Relaxed structures from a DFT study of interstitial O near the interface of amorphous Al2O3 on amorphous InGaZn4O7

They can include metastable forms and reference structures, such as a clean host or a free molecule. Learned potentials proposed many of the starting structures, and made any amorphous part.

A periodic cell (Al52Ga11In11O156Zn44, charge +2), relaxed in r2SCAN:
274
Lattice="11 0 0 0 11 0 0 0 25.5228" pbc="T T T"
O 2.192 0.31 0.005
Al 3.632 1.338 0.08
Zn 3.578 4.387 0.083
Zn 0.571 1.333 0.201
O 5.533 3.899 0.188
O 8.551 7.751 0.174
Al 10.683 4.582 0.355
Zn 2.234 6.96 0.376
Zn 10.509 7.896 0.442
Zn 5.086 8.641 0.438
Ga 6.642 0.511 0.521
O 6.992 9.737 0.611
In 7.564 5.809 0.702
O 3.198 8.827 0.794
Zn 8.629 2.307 1.423
O 2.995 5.603 1.45
O 6.022 7.201 1.467
O 3.972 1.866 1.729
O 10.437 1.559 1.831
O 6.889 1.37 2.128
O 7.77 3.984 2.083
O 10.856 4.477 2.147
O 0.871 7.596 2.08
In 7.758 8.456 2.145
In 5.713 3.193 2.295
Zn 4.465 6.511 2.4
Zn 1.359 5.699 2.594
O 8.713 6.606 2.574
Zn 2.358 8.89 2.636
Zn 10.733 10.903 2.803
O 9.556 9.366 2.973
Ga 3.063 0.949 3.074
O 1.686 10.677 3.058
Zn 0.345 2.779 3.17
O 4.881 4.871 3.345
Zn 10.498 7.678 3.526
In 8.961 4.821 3.649
O 3.808 7.912 3.626
O 6.974 9.593 3.686
Zn 6.346 0.609 3.846
O 2.171 2.433 3.819
O 4.428 10.972 3.824
O 5.497 2.486 4.405
Zn 5.263 8.972 4.44
O 1.963 5.472 4.457
Ga 8.684 10.017 4.625
O 10.217 3.369 4.72
In 3.43 3.852 4.68
O 10.312 0.172 4.803
Zn 5.749 5.77 4.848
O 0.959 8.38 4.833
O 9.969 6.318 5.051
Zn 2.635 7.301 5.085
Zn 1.07 10.336 5.2
O 7.576 5.024 5.278
O 7.707 0.452 5.371
O 6.374 7.399 5.588
Zn 4.358 0.588 5.681
In 0.391 4.835 5.759
O 8.944 8.654 5.841
Zn 9.463 1.587 5.91
Ga 8.152 6.867 5.927
O 4.671 4.655 6.104
O 2.5 0.283 6.157
In 6.483 3.254 6.166
O 5.069 9.78 6.212
In 10.796 7.968 6.587
O 1.863 3.602 6.66
O 3.325 7.734 6.837
Zn 6.675 10.797 6.907
Zn 1.557 1.674 6.988
O 5.457 1.469 7.059
O 8.236 2.49 7.14
Zn 5.407 8.174 7.255
O 0.61 6.187 7.434
O 0.844 9.526 7.418
Zn 2.901 9.631 7.354
O 10.745 1.511 7.572
O 8.749 6.865 7.749
Zn 4.708 5.114 7.979
O 6.288 4.045 8.211
Zn 2.387 6.81 8.216
O 6.766 9.561 8.397
Zn 9.75 2.889 8.538
Ga 2.004 3.852 8.518
O 5.625 6.75 8.529
Zn 4.264 1.203 8.567
Zn 0.093 10.854 8.586
Zn 7.025 2.342 8.765
Zn 7.331 5.623 8.848
O 2.606 2.143 8.9
Zn 10.264 5.743 8.929
O 3.895 10.311 8.907
O 3.149 5.136 9.133
In 8.385 8.491 9.159
O 8.823 4.478 9.348
O 0.425 4.029 9.412
O 9.563 10.14 9.649
O 2.364 7.737 9.847
O 5.727 1.394 9.922
Zn 5.707 10.218 10.037
O 8.599 2.045 10.054
O 10.413 7.17 10.248
O 1.196 10.997 10.217
O 7.538 7.065 10.425
Zn 5.542 7.273 10.389
In 2.861 9.62 10.65
Ga 8.582 0.362 10.755
In 2.17 1.721 10.972
Ga 1.068 7.272 11.027
Ga 8.444 3.681 11.096
Zn 3.479 5.125 11.192
O 4.772 8.842 11.217
O 6.623 3.903 11.326
O 7.22 10.307 11.266
Ga 5.443 2.467 11.373
Zn 0.413 4.399 11.372
Zn 10.849 10.043 11.358
O 3.745 3.205 11.567
Zn 8.974 6.949 11.745
O 3.49 0.317 11.791
O 9.614 4.946 11.846
O 4.947 6.144 11.939
O 1.701 5.784 12.031
O 1.178 8.823 12.015
O 0.702 2.643 12.142
O 9.74 0.362 12.184
Zn 6.475 5.288 12.748
O 9.346 8.568 12.791
O 8.459 2.627 12.869
Zn 4.719 7.861 12.943
Zn 7.775 9.663 12.991
O 5.641 1.603 13.111
Ga 10.167 1.939 13.099
Al 4.1 0.549 13.398
O 7.99 6.21 13.629
Zn 0.04 8.582 13.657
Zn 9.683 5.28 13.789
Zn 4.278 3.287 13.919
O 3.014 7.542 13.863
Al 2.02 6.075 13.972
Ga 7.117 2.391 14.102
Zn 1.526 2.694 14.13
O 6.312 8.383 14.052
O 3.164 1.692 14.25
O 2.71 4.438 14.21
O 6.181 4.042 14.298
O 0.25 6.672 14.26
O 4.205 10.014 14.331
O 0.149 1.23 14.422
O 10.544 3.734 14.404
O 7.217 10.679 14.587
O 1.238 9.623 14.808
Al 7.499 7.366 14.879
Al 2.856 8.931 14.927
Al 5.775 9.81 15.219
Al 0.323 10.954 15.53
O 7.855 1.913 15.775
O 9.674 10.314 15.915
Al 8.132 0.189 15.982
Al 5.867 4.727 16.006
O 4.348 5.673 15.988
O 1.886 6.003 16.026
O 4.6 3.235 16.108
Al 10.769 3.793 16.122
Al 3 4.393 16.117
O 6.766 6.373 16.145
Al 0.272 6.678 16.078
O 8.861 7.652 16.08
O 1.507 3.245 16.237
O 5.374 0.191 16.516
O 10.103 5.439 16.564
O 3.148 8.411 16.579
O 6.282 8.904 16.661
O 7.49 4.254 16.942
O 0.857 0.513 17.038
Al 8.348 5.838 17.028
O 0.303 8.19 17.034
Al 9.684 8.918 17.004
Al 4.88 1.794 17.065
O 9.92 2.878 17.305
Al 3.406 6.49 17.325
Al 1.688 1.935 17.436
Al 8.016 2.631 17.499
O 7.743 10.965 17.718
Al 6.311 7.519 17.789
Al 1.893 8.66 17.82
O 3.332 1.471 17.869
O 3.083 4.687 17.923
Al 6.074 10.268 17.959
O 6.205 2.383 18.151
O 4.903 6.643 18.388
O 7.69 6.593 18.508
O 2.312 7.16 18.59
O 9.473 9.414 18.685
O 2.206 10.037 18.833
O 1.216 2.797 18.899
O 8.796 1.891 19.065
Al 10.41 2.746 19.131
O 6.008 8.846 19.064
Al 8.903 0.117 19.237
Al 3.335 0.349 19.25
O 9.754 4.566 19.165
O 5.1 0.147 19.327
Al 2.502 4.108 19.46
Al 5.716 3.072 19.685
O 8.78 4.45 20.038
O 6.287 4.712 19.991
Al 5.022 5.915 19.976
O 3.924 3.042 20.096
O 1.087 5.207 20.068
Al 9.973 8.525 20.104
O 10.665 0.251 20.211
O 0.703 8.397 20.183
Al 7.725 5.975 20.279
Al 1.985 6.927 20.314
Al 1.165 10.151 20.397
O 9.132 7.094 20.486
O 3.468 5.535 20.606
Al 5.087 8.612 20.551
O 7.753 10.791 20.573
O 2.446 0.407 20.791
Al 6.105 0.333 20.887
O 3.359 8.274 20.932
O 10.674 2.852 20.95
O 5.982 7.054 21.037
O 5.936 2.072 21.125
Al 0.559 4.272 21.452
O 9.537 9.222 21.691
O 5.327 9.93 21.67
Al 10.805 1.288 21.762
Al 4.297 2.615 21.846
O 2.186 3.744 22.073
O 1.82 6.634 22.123
O 8.231 5.684 22.155
Al 9.009 7.362 22.245
O 0.877 10.177 22.343
Al 8.378 10.475 22.265
Al 3.269 5.302 22.507
Al 2.377 0.32 22.588
O 9.243 1.101 22.551
O 4.004 1.122 22.749
Al 2.991 8.048 22.72
O 4.72 4.079 22.806
O 10.719 4.829 22.916
O 6.825 0.329 22.995
O 1.118 1.601 23.021
O 7.584 8.04 22.988
O 4.249 6.811 23.051
Al 5.989 7.216 23.128
O 10.439 7.516 23.288
O 7.545 3.393 23.389
Al 8.918 4.62 23.357
Al 10.604 9.341 23.401
Al 5.069 10.548 23.399
O 3.236 9.837 23.455
Al 7.902 1.672 23.554
Al 0.814 6.358 23.651
Al 1.689 3.243 23.813
O 8.954 9.956 23.943
Al 6.033 4.222 24.015
O 2.285 5.092 24.092
O 5.715 8.851 24.138
O 6.515 5.895 24.25
O 1.97 7.85 24.21
Al 7.682 8.911 24.599
O 3.076 2.733 24.776
Al 2.133 9.559 25.018
O 5.046 0.398 25.095
O 0.422 3.175 25.121
O 9.068 4.734 25.142
O 0.315 9.527 25.089
O 8.005 1.491 25.28
O 0.339 6.146 25.415

A periodic cell (Al52Ga11In11O156Zn44), relaxed in r2SCAN:
274
Lattice="11 0 0 0 11 0 0 0 25.5228" pbc="T T T"
O 2.165 0.341 0.021
Al 3.586 1.397 0.045
Zn 3.497 4.404 0.02
Zn 0.537 1.363 0.155
O 5.456 3.899 0.165
O 8.512 7.793 0.187
Al 10.649 4.592 0.332
Zn 2.205 6.975 0.353
Zn 10.482 7.92 0.418
Ga 6.611 0.566 0.517
Zn 5.045 8.662 0.456
O 6.967 9.794 0.635
In 7.526 5.856 0.696
O 3.162 8.849 0.811
Zn 8.603 2.349 1.423
O 2.961 5.616 1.426
O 5.99 7.233 1.488
O 3.919 1.914 1.705
O 10.409 1.583 1.813
O 6.857 1.414 2.131
O 7.724 4.024 2.074
O 10.833 4.479 2.122
O 0.836 7.604 2.079
In 7.729 8.485 2.149
In 5.664 3.224 2.275
Zn 4.418 6.527 2.39
Zn 1.329 5.709 2.576
O 8.691 6.633 2.584
Zn 2.313 8.899 2.639
Zn 10.703 10.926 2.786
Ga 3.031 0.965 3.046
O 9.527 9.391 2.964
O 1.652 10.692 3.053
Zn 0.325 2.79 3.152
O 4.843 4.895 3.336
Zn 10.458 7.691 3.518
In 8.932 4.836 3.642
O 3.771 7.926 3.624
O 6.939 9.607 3.684
Zn 6.312 0.635 3.844
O 2.143 2.441 3.811
O 4.399 10.996 3.8
O 5.455 2.521 4.397
O 1.936 5.469 4.439
Zn 5.233 8.98 4.438
Ga 8.651 10.037 4.619
O 10.195 3.382 4.697
In 3.414 3.848 4.684
O 10.286 0.185 4.793
Zn 5.727 5.771 4.839
O 0.92 8.383 4.827
O 9.946 6.316 5.048
Zn 2.596 7.3 5.076
Zn 1.032 10.336 5.197
O 7.552 5.027 5.274
O 7.668 0.463 5.359
O 6.357 7.402 5.568
Zn 4.319 0.575 5.672
In 0.373 4.83 5.748
O 8.924 8.66 5.816
Zn 9.444 1.594 5.906
Ga 8.131 6.875 5.916
O 4.647 4.675 6.103
O 2.468 0.262 6.154
In 6.458 3.255 6.175
O 5.038 9.778 6.209
O 1.848 3.587 6.643
In 10.767 7.96 6.59
O 3.284 7.72 6.822
Zn 6.645 10.8 6.901
O 5.424 1.471 7.038
Zn 1.539 1.655 6.999
O 8.227 2.501 7.129
Zn 5.377 8.161 7.239
O 0.595 6.174 7.42
O 0.817 9.51 7.427
Zn 2.884 9.616 7.362
O 10.732 1.486 7.583
O 8.751 6.884 7.734
Zn 4.702 5.127 7.982
O 6.265 4.038 8.214
Zn 2.37 6.795 8.213
O 6.773 9.606 8.41
Zn 9.736 2.873 8.529
Ga 2.006 3.831 8.505
O 5.622 6.763 8.531
Zn 4.267 1.179 8.565
Zn 0.087 10.838 8.614
Zn 7.024 2.342 8.766
Zn 7.326 5.62 8.84
O 2.594 2.114 8.869
Zn 10.266 5.723 8.925
O 3.883 10.295 8.913
O 3.136 5.119 9.126
In 8.364 8.504 9.149
O 8.818 4.468 9.337
O 0.422 4.005 9.391
O 9.554 10.129 9.669
O 2.404 7.711 9.849
O 5.728 1.379 9.919
O 8.591 2.03 10.051
Zn 5.723 10.22 10.062
O 10.465 7.133 10.239
O 1.2 10.956 10.234
O 7.557 7.067 10.421
Zn 5.55 7.268 10.39
In 2.878 9.595 10.671
Ga 8.594 0.36 10.8
In 2.185 1.682 10.951
Ga 1.111 7.244 11.036
Ga 8.455 3.667 11.089
Zn 3.5 5.093 11.203
O 4.798 8.832 11.243
O 6.636 3.893 11.342
Zn 0.438 4.388 11.349
O 7.222 10.322 11.322
Ga 5.447 2.463 11.367
Zn 10.824 9.974 11.385
O 3.744 3.171 11.502
Zn 9.014 6.921 11.719
O 3.514 0.298 11.803
O 9.638 4.925 11.83
O 4.972 6.118 11.932
O 1.734 5.751 12.031
O 1.219 8.794 12.021
O 0.767 2.651 12.127
O 9.809 0.405 12.167
O 9.423 8.614 12.642
Zn 6.506 5.294 12.762
O 8.488 2.618 12.852
Zn 4.766 7.821 12.965
Zn 7.768 9.546 13.001
O 5.678 1.6 13.102
Ga 10.225 1.97 13.104
Al 4.163 0.51 13.399
O 8.038 6.203 13.615
Zn 0.043 8.545 13.662
Zn 9.708 5.256 13.786
O 3.044 7.505 13.854
Zn 4.354 3.247 14.03
Al 2.043 6.047 13.992
Ga 7.147 2.401 14.078
Zn 1.626 2.666 14.097
O 6.351 8.258 14.12
O 2.782 4.419 14.209
O 0.261 6.637 14.215
O 3.248 1.645 14.285
O 10.567 3.678 14.339
O 6.228 4.051 14.325
O 4.263 9.958 14.313
O 0.259 1.211 14.37
O 7.24 10.563 14.597
O 1.264 9.58 14.792
Al 2.888 8.897 14.909
Al 7.606 7.279 14.974
Al 5.808 9.704 15.255
Al 0.405 10.959 15.505
O 7.798 1.842 15.731
O 9.057 7.803 15.868
Al 8.157 0.139 15.952
O 4.41 5.67 16.019
O 1.873 5.987 15.981
Al 0.227 6.665 16.042
O 9.754 10.402 15.95
O 4.641 3.215 16.145
Al 10.786 3.696 16.062
Al 3.007 4.416 16.133
Al 5.935 4.713 16.058
O 1.544 3.224 16.198
O 6.946 6.287 16.27
O 5.365 0.107 16.543
O 10.099 5.356 16.477
O 3.22 8.409 16.56
O 6.374 8.832 16.709
O 1.029 0.462 16.987
O 7.443 4.077 17
O 0.363 8.16 17.042
Al 9.772 8.947 16.973
Al 4.898 1.74 17.079
O 9.919 2.695 17.157
Al 1.728 1.938 17.432
Al 8.519 5.4 17.43
Al 3.516 6.469 17.397
Al 7.999 2.453 17.503
O 7.747 10.998 17.705
Al 6.451 7.42 17.835
Al 1.952 8.652 17.787
O 3.364 1.479 17.915
O 3.089 4.7 17.932
Al 6.103 10.201 17.977
O 6.193 2.287 18.209
O 5.022 6.553 18.438
O 7.783 6.483 18.606
O 2.427 7.202 18.605
O 9.484 9.426 18.657
O 1.197 2.848 18.832
O 9.572 4.486 18.837
O 2.229 10.003 18.844
Al 10.36 2.831 19.009
O 8.815 1.867 19.07
O 6.051 8.787 19.101
Al 8.927 0.109 19.242
Al 3.345 0.314 19.25
O 5.103 0.069 19.342
Al 2.481 4.15 19.495
Al 5.748 3.083 19.704
O 1.106 5.294 19.991
O 3.951 3.096 20.113
O 6.4 4.695 20.086
Al 5.111 5.906 20.077
O 10.679 0.169 20.241
O 0.676 8.373 20.167
Al 9.957 8.621 20.15
O 9.36 4.816 20.251
Al 1.976 6.937 20.3
Al 7.927 5.871 20.368
Al 1.216 10.094 20.425
O 3.502 5.58 20.623
O 8.95 7.33 20.564
Al 5.061 8.631 20.575
O 7.767 10.788 20.586
O 2.46 0.402 20.785
O 10.689 2.828 20.827
Al 6.11 0.318 20.878
O 3.314 8.351 20.957
O 5.934 2.054 21.132
O 5.881 7.107 21.168
Al 0.287 4.415 21.267
Al 10.774 1.332 21.688
O 5.322 9.953 21.698
Al 4.309 2.623 21.842
O 9.585 9.316 21.774
O 2.041 3.837 21.992
O 1.775 6.687 22.117
O 8.205 5.776 22.23
Al 8.939 7.452 22.309
Al 8.374 10.518 22.308
O 0.974 10.073 22.365
O 9.226 1.163 22.541
Al 3.184 5.331 22.474
Al 2.37 0.32 22.58
Al 2.933 8.088 22.731
O 3.982 1.149 22.757
O 4.665 4.097 22.807
O 10.653 4.852 22.892
O 6.822 0.358 23.025
O 1.078 1.579 22.963
O 7.525 8.148 23.025
O 4.171 6.841 23.113
Al 5.925 7.269 23.129
O 10.39 7.548 23.333
O 7.499 3.444 23.386
Al 8.878 4.671 23.373
Al 10.607 9.375 23.415
Al 5.05 10.574 23.418
Al 7.881 1.726 23.549
O 3.245 9.87 23.502
Al 0.767 6.373 23.632
Al 1.589 3.279 23.695
Al 5.979 4.272 24.011
O 8.951 10.017 23.996
O 2.213 5.114 24.067
O 1.914 7.89 24.223
O 5.669 8.901 24.18
O 6.448 5.945 24.277
Al 7.65 8.982 24.626
O 2.96 2.756 24.725
O 0.333 3.184 25.046
Al 2.112 9.592 25.029
O 5.02 0.466 25.096
O 0.292 9.575 25.118
O 9.022 4.768 25.155
O 7.974 1.552 25.28
O 0.3 6.16 25.409

A periodic cell (Al52Ga11In11O156Zn44, charge -1, net moment 1 μB), relaxed in r2SCAN:
274
Lattice="11 0 0 0 11 0 0 0 25.5228" pbc="T T T"
O 2.172 0.308 0.001
Al 3.607 1.347 0.037
Zn 3.549 4.39 0.022
Zn 0.54 1.321 0.138
O 5.503 3.895 0.175
O 8.53 7.75 0.185
Al 10.675 4.576 0.339
Zn 10.491 7.896 0.348
Zn 2.244 6.947 0.36
Zn 5.079 8.63 0.387
Ga 6.631 0.498 0.515
O 6.965 9.724 0.604
In 7.547 5.818 0.669
O 3.193 8.828 0.783
Zn 8.608 2.311 1.411
O 2.983 5.586 1.44
O 5.998 7.193 1.451
O 3.947 1.869 1.697
O 10.422 1.562 1.804
O 6.867 1.361 2.128
O 7.759 3.987 2.071
O 10.847 4.463 2.134
O 0.872 7.591 2.116
In 7.742 8.452 2.127
In 5.7 3.196 2.269
Zn 4.446 6.508 2.388
Zn 1.347 5.692 2.585
O 8.687 6.605 2.589
Zn 2.359 8.882 2.606
Zn 10.686 10.896 2.739
Ga 3.05 0.953 3.042
O 9.537 9.365 2.963
O 1.659 10.675 3.026
Zn 0.329 2.77 3.158
O 4.86 4.87 3.331
Zn 10.477 7.674 3.53
In 8.955 4.816 3.646
O 3.791 7.909 3.626
O 6.953 9.597 3.659
O 2.157 2.421 3.808
O 4.383 10.986 3.845
Zn 6.297 0.629 3.869
O 5.508 2.516 4.374
Zn 5.286 8.924 4.445
O 1.951 5.447 4.46
Ga 8.643 10.03 4.608
O 10.22 3.367 4.712
In 3.432 3.824 4.678
O 10.279 0.187 4.771
Zn 5.751 5.731 4.837
O 0.924 8.4 4.883
O 9.962 6.306 5.049
Zn 2.597 7.293 5.07
Zn 1.051 10.36 5.058
O 7.575 5.004 5.28
O 7.667 0.446 5.381
O 6.361 7.371 5.563
Zn 4.266 0.472 5.735
In 0.392 4.807 5.778
O 8.924 8.655 5.803
Zn 9.459 1.555 5.947
Ga 8.143 6.863 5.908
O 4.655 4.645 6.1
O 2.396 0.188 6.175
In 6.465 3.217 6.179
O 5.112 9.741 6.2
In 10.756 7.98 6.624
O 1.842 3.532 6.699
O 3.267 7.707 6.827
Zn 6.645 10.812 6.944
O 5.364 1.459 7.025
Zn 1.536 1.601 7.075
O 8.254 2.493 7.143
Zn 5.33 8.149 7.254
O 0.585 6.173 7.416
Zn 2.742 9.555 7.397
O 10.727 1.433 7.655
O 8.753 6.912 7.734
O 0.765 9.415 7.674
Zn 4.713 5.104 7.981
O 6.3 4.053 8.191
Zn 2.353 6.75 8.215
O 5.625 6.756 8.525
O 6.769 9.679 8.498
Zn 4.253 1.173 8.613
Zn 9.796 2.882 8.587
Ga 2.014 3.765 8.575
Zn 7.105 2.388 8.782
Zn 7.343 5.641 8.836
O 3.817 10.275 8.842
Zn 0.078 10.836 8.774
Zn 10.278 5.744 8.942
O 2.551 2.048 8.99
O 3.146 5.092 9.108
In 8.375 8.541 9.15
O 0.415 4.041 9.406
O 8.826 4.492 9.352
O 9.529 10.15 9.771
O 5.777 1.463 9.876
O 2.421 7.638 9.867
O 8.649 2.073 10.1
Zn 5.705 10.293 10.16
O 10.446 7.161 10.252
O 7.564 7.103 10.412
Zn 5.568 7.246 10.397
O 1.16 10.972 10.456
In 2.878 9.561 10.616
Ga 8.601 0.404 10.853
Ga 8.475 3.719 11.129
Ga 1.088 7.256 11.058
In 2.264 1.699 11.211
Zn 3.464 5.203 11.202
O 4.801 8.808 11.198
Ga 5.478 2.558 11.315
O 6.655 3.985 11.323
Zn 0.412 4.424 11.391
O 7.17 10.485 11.433
O 3.833 0.28 11.493
O 3.793 3.292 11.459
Zn 9 6.948 11.729
Zn 10.853 9.982 11.655
O 9.622 4.981 11.893
O 4.968 6.155 11.978
O 1.276 8.807 12.009
O 0.641 2.66 12.09
O 1.706 5.784 12.058
O 9.784 0.411 12.264
O 9.466 8.721 12.597
O 8.396 2.586 12.841
Zn 6.492 5.302 12.809
Zn 4.756 7.885 12.966
O 5.613 1.74 13.111
Zn 7.773 9.691 13.07
Al 4.199 0.544 13.183
Ga 10.154 2.046 13.154
O 2.924 1.654 13.51
O 8.019 6.308 13.567
Zn 4.24 3.243 13.895
Zn 9.744 5.416 13.911
O 3.036 7.591 13.878
Ga 7.115 2.413 14.149
Zn 1.501 2.752 14.14
Al 2.05 6.13 14.116
O 6.327 8.424 14.062
Zn 10.732 8.501 14.074
O 2.704 4.459 14.228
O 4.246 10.11 14.202
O 10.473 3.712 14.277
O 6.242 4.082 14.409
O 0.317 6.645 14.406
O 1.196 9.792 14.534
O 0.071 1.376 14.562
O 7.19 10.718 14.644
Al 2.808 9.095 14.796
Al 7.592 7.452 14.883
Al 5.729 9.822 15.285
Al 0.358 0.001 15.532
O 9.137 8.056 15.462
O 7.808 1.927 15.8
O 4.187 2.835 15.85
Al 8.145 0.197 16.042
Al 10.687 3.584 16.011
Al 6.188 4.934 16.04
O 9.73 10.453 16.008
Al 3.021 4.249 16.119
O 4.488 5.424 16.112
O 2.029 6.032 16.128
O 1.45 3.213 16.228
O 6.875 6.553 16.177
O 10.183 5.239 16.389
Al 0.325 6.644 16.383
O 3.351 8.8 16.415
O 5.289 0.148 16.572
O 0.624 8.461 16.707
O 6.43 8.953 16.7
Al 9.851 8.861 16.916
O 1.081 0.475 16.979
O 7.6 4.314 16.994
Al 4.752 1.749 17.073
O 9.878 2.752 17.278
Al 1.619 1.978 17.544
Al 7.977 2.624 17.534
Al 3.5 6.238 17.452
Al 8.844 5.583 17.644
Al 2.126 8.783 17.65
O 7.706 0.06 17.773
O 10.024 7.111 17.821
Al 6.389 7.492 17.8
O 3.275 1.542 18.031
O 3.092 4.536 17.96
Al 6.079 10.27 17.99
O 6.084 2.488 18.066
O 4.998 6.532 18.418
O 2.453 7.246 18.49
O 7.624 6.531 18.643
O 9.58 9.498 18.594
O 2.231 10.008 18.877
O 1.073 2.894 18.953
O 8.716 1.935 19.146
Al 10.183 3.05 19.131
O 9.251 4.616 19.147
O 5.909 8.827 19.058
Al 8.962 0.121 19.262
O 5.111 0.18 19.345
Al 3.323 0.326 19.305
Al 10.125 8.012 19.404
Al 2.49 4.096 19.546
Al 5.713 3.067 19.684
O 1.139 5.312 20.012
O 6.428 4.638 20.09
Al 5.208 5.913 20.062
O 0.702 8.315 20.098
O 3.937 3.058 20.163
Al 8.128 5.597 20.192
O 10.666 0.307 20.271
Al 2.044 6.982 20.256
Al 1.074 10.082 20.416
O 9.255 7.014 20.462
O 3.57 5.567 20.603
Al 5.024 8.628 20.57
O 7.771 10.771 20.575
O 2.398 0.396 20.801
Al 6.136 0.322 20.886
O 10.515 3.063 20.971
O 3.298 8.315 20.953
O 5.955 2.058 21.129
O 5.848 7.147 21.178
Al 0.518 4.441 21.402
Al 10.737 1.458 21.674
O 5.287 9.966 21.663
O 9.568 9.219 21.758
Al 4.344 2.591 21.864
O 2.119 3.807 22.013
O 8.329 5.592 22.037
O 1.815 6.634 22.112
Al 9.052 7.456 22.132
Al 8.431 10.476 22.246
O 0.982 10.013 22.36
O 9.236 1.143 22.548
Al 3.261 5.335 22.478
Al 2.342 0.291 22.563
Al 2.944 8.062 22.728
O 3.97 1.123 22.767
O 4.699 4.068 22.825
O 1.068 1.598 22.948
O 6.819 0.334 22.987
O 10.759 4.853 22.966
O 7.615 7.963 23.007
O 4.199 6.826 23.136
Al 5.971 7.219 23.07
Al 8.929 4.641 23.339
O 10.41 7.489 23.335
Al 10.581 9.321 23.343
O 7.541 3.397 23.408
Al 5.063 10.553 23.389
Al 7.888 1.671 23.547
O 3.258 9.833 23.495
Al 0.801 6.362 23.647
Al 1.633 3.265 23.741
Al 6.029 4.226 24.005
O 8.93 9.99 23.98
O 2.273 5.087 24.08
O 5.737 8.865 24.108
O 6.511 5.891 24.224
O 1.935 7.85 24.226
Al 7.676 8.895 24.561
O 3.005 2.729 24.743
Al 2.112 9.559 25
O 5.037 0.413 25.09
O 0.382 3.162 25.084
O 9.062 4.748 25.134
O 0.292 9.547 25.081
O 7.984 1.495 25.281
O 0.35 6.14 25.441
